Relaxed surfaces of NbW9 (P-1)

Miller indices refer to the conventional cell with roughly a = 5.3 Å, b = 5.3 Å, c = 6.4 Å, alpha = 107.5°, beta = 107.5°, gamma = 84.8°. A slab's termination, or an adsorbate's site, needn't be the most stable one. Unless it was free, the lattice is the bulk crystal's, which may come from another functional.

A (10-1) slab (3 Nb and 27 W atoms), relaxed in r2SCAN with the first 10 atoms held:
30
Lattice="5.2738 0 0 -1.4351 6.777 0 0 0 26.0355" pbc="T T F"
W 2.883 1.344 11.888
Nb 0.481 2.711 11.891
W 3.354 4.077 11.895
W 0.968 5.432 11.89
W 3.833 6.767 11.893
W 1.44 0.677 14.14
W 4.31 2.028 14.148
W 1.925 3.389 14.146
W -0.481 4.743 14.134
W 2.408 6.104 14.132
Nb 0.002 -0.001 7.323
W 2.856 1.364 7.496
W 0.494 2.741 7.494
W 3.343 4.038 7.492
W 0.988 5.413 7.491
W 1.441 0.674 9.637
W 4.32 2.018 9.627
W 1.927 3.393 9.641
W -0.484 4.759 9.633
W 2.399 6.098 9.638
W 5.271 0.013 16.4
W 2.887 1.366 16.396
W 0.476 2.699 16.397
W 3.362 4.054 16.396
Nb 0.962 5.422 16.393
W 1.44 0.68 18.561
W 4.317 2.034 18.562
W 1.918 3.384 18.558
W -0.49 4.736 18.57
W 2.416 6.106 18.57

A (001) slab (3 Nb and 27 W atoms), relaxed in r2SCAN with the first 14 atoms held:
30
Lattice="5.2738 0 0 -0.4814 5.2514 0 0 0 31.6102" pbc="T T F"
W 0.485 2.462 12.026
W 4.32 4.723 12.611
Nb 3.357 1.753 13.194
W 1.913 4.035 13.777
W 0.956 1.045 14.363
W 4.802 3.334 14.944
W 3.844 0.35 15.526
W 2.399 2.63 16.097
W 0.954 4.91 16.668
W -0.004 1.926 17.25
W 3.842 4.215 17.83
W 2.885 1.225 18.416
Nb 1.441 3.507 18.999
W 0.478 0.537 19.582
Nb 4.788 5.183 7.493
W 3.831 2.232 8.133
W 2.44 4.507 8.612
W 1.458 1.554 9.108
W 0.011 3.845 9.693
W 4.311 0.875 10.285
W 2.862 3.172 10.869
W 1.903 0.186 11.449
W 4.324 2.782 20.164
W 2.896 5.066 20.749
W 1.942 2.083 21.315
W 0.477 4.376 21.935
W 4.784 1.415 22.521
W 3.302 3.705 23.017
W 2.379 0.783 23.499
W 1.016 3.007 24.017
